Relaxed structures from a DFT study of a free-standing (111) film of 5 cation layers cut from cubic P-43m HfO2; at -4.5% biaxial strain, bare

They can include metastable forms, forms that only their symmetry keeps from distorting, and reference structures, such as a clean host or a free molecule. Many lattices were held, and may come from another functional. Learned potentials proposed many of the starting structures, and made any amorphous part.

A bulk crystal (HfO2), relaxed in r2SCAN+rVV10 with the lattice of the film's plane held:
{"group": "R3m", "cell": {"a": 6.838, "c": 9.494}, "sites": [["Hf", "3a", 0, 0, 0.9789], ["Hf", "9b", 0.0048, 0.5024, 0.0094], ["O", "3a", 0, 0, 0.2799], ["O", "3a", 0, 0, 0.7646], ["O", "9b", 0.0318, 0.5159, 0.2372], ["O", "9b", 0.0332, 0.5166, 0.7456]]}

A film (20 Hf and 40 O atoms), relaxed in r2SCAN+rVV10:
60
Lattice="6.8381 0 0 3.4191 5.922 0 0 0 29.3" pbc="T T F"
O 2.902 0.263 6.99
O 4.612 3.224 6.99
O 6.603 0.101 7.256
O 8.312 3.062 7.256
Hf 4.75 1.171 7.741
Hf 6.46 4.132 7.741
Hf 1.314 1.18 8.155
Hf 3.023 4.141 8.155
O 6.316 2.24 8.591
O 8.026 5.201 8.591
O 3.293 2.012 8.945
O 5.002 4.973 8.945
O 1.23 1.229 10.264
O 2.939 4.19 10.264
O 5.099 0.969 10.727
O 6.808 3.93 10.727
Hf 3.242 2.041 11.018
Hf 4.951 5.002 11.018
Hf 6.585 2.085 11.556
Hf 8.295 5.046 11.556
O 3.015 0.198 11.861
O 4.725 3.159 11.861
O 1.787 2.881 12.291
O 3.496 5.842 12.291
O 6.523 2.121 13.633
O 8.232 5.082 13.633
O 3.591 1.839 14.093
O 5.301 4.8 14.093
Hf 1.729 2.914 14.359
Hf 3.439 5.875 14.359
Hf 3.357 0 14.94
Hf 5.066 2.961 14.94
O 1.495 1.076 15.207
O 3.204 4.037 15.207
O 5.401 0.794 15.667
O 7.111 3.755 15.667
O 3.299 0.034 17.008
O 5.009 2.995 17.008
O 2.071 2.717 17.439
O 3.78 5.678 17.439
Hf 5.339 0.83 17.744
Hf 7.048 3.791 17.744
Hf 1.844 0.874 18.282
Hf 3.554 3.835 18.282
O 6.825 1.946 18.573
O 8.534 4.907 18.573
O 3.856 1.686 19.036
O 5.566 4.647 19.036
O 1.794 0.903 20.355
O 3.503 3.864 20.355
O 5.608 0.674 20.709
O 7.317 3.635 20.709
Hf 3.772 1.734 21.145
Hf 5.482 4.695 21.145
Hf 7.174 1.744 21.559
Hf 8.884 4.705 21.559
O 5.322 2.814 22.044
O 7.031 5.775 22.044
O 2.185 2.651 22.31
O 3.894 5.612 22.31

A film (20 Hf and 40 O atoms), relaxed in r2SCAN+rVV10 with its symmetry held:
60
Lattice="6.8381 0 0 3.4191 5.922 0 0 0 28.3" pbc="T T F"
O 3.419 0.099 6.977
O 1.796 2.911 6.977
O 5.042 2.911 6.977
O 0 0 7.196
Hf 6.838 3.948 7.57
Hf 1.7 0.981 7.981
Hf 5.138 0.981 7.981
Hf 3.419 3.959 7.981
O 6.838 2.177 8.681
O 5.304 4.834 8.681
O 8.372 4.834 8.681
O 3.419 1.974 8.789
O 1.568 0.905 10.119
O 5.27 0.905 10.119
O 3.419 4.111 10.119
O 6.838 3.948 10.577
Hf 3.419 1.974 10.841
Hf 6.838 2 11.072
Hf 5.151 4.922 11.072
Hf 8.525 4.922 11.072
O 3.419 0.203 11.793
O 1.885 2.86 11.793
O 4.953 2.86 11.793
O 0 0 11.929
O 6.838 2.15 13.26
O 5.281 4.847 13.26
O 8.395 4.847 13.26
O 3.419 1.974 13.683
Hf 0 0 13.969
Hf 3.419 0.017 14.222
Hf 1.724 2.952 14.222
Hf 5.114 2.952 14.222
O 1.539 0.889 14.93
O 5.299 0.889 14.93
O 3.419 4.145 14.93
O 6.838 3.948 15.096
O 3.419 0.161 16.405
O 1.849 2.88 16.405
O 4.989 2.88 16.405
O 0 0 16.821
Hf 6.838 3.948 17.146
Hf 1.706 0.985 17.354
Hf 5.132 0.985 17.354
Hf 3.419 3.952 17.354
O 6.838 2.153 18.08
O 5.283 4.846 18.08
O 8.393 4.846 18.08
O 3.419 1.974 18.24
O 1.597 0.922 19.5
O 5.242 0.922 19.5
O 3.419 4.078 19.5
O 6.838 3.948 19.825
Hf 3.419 1.974 20.365
Hf 6.838 1.968 20.377
Hf 5.123 4.938 20.377
Hf 8.553 4.938 20.377
O 3.419 0.105 21.211
O 1.801 2.908 21.211
O 5.037 2.908 21.211
O 0 0 21.323
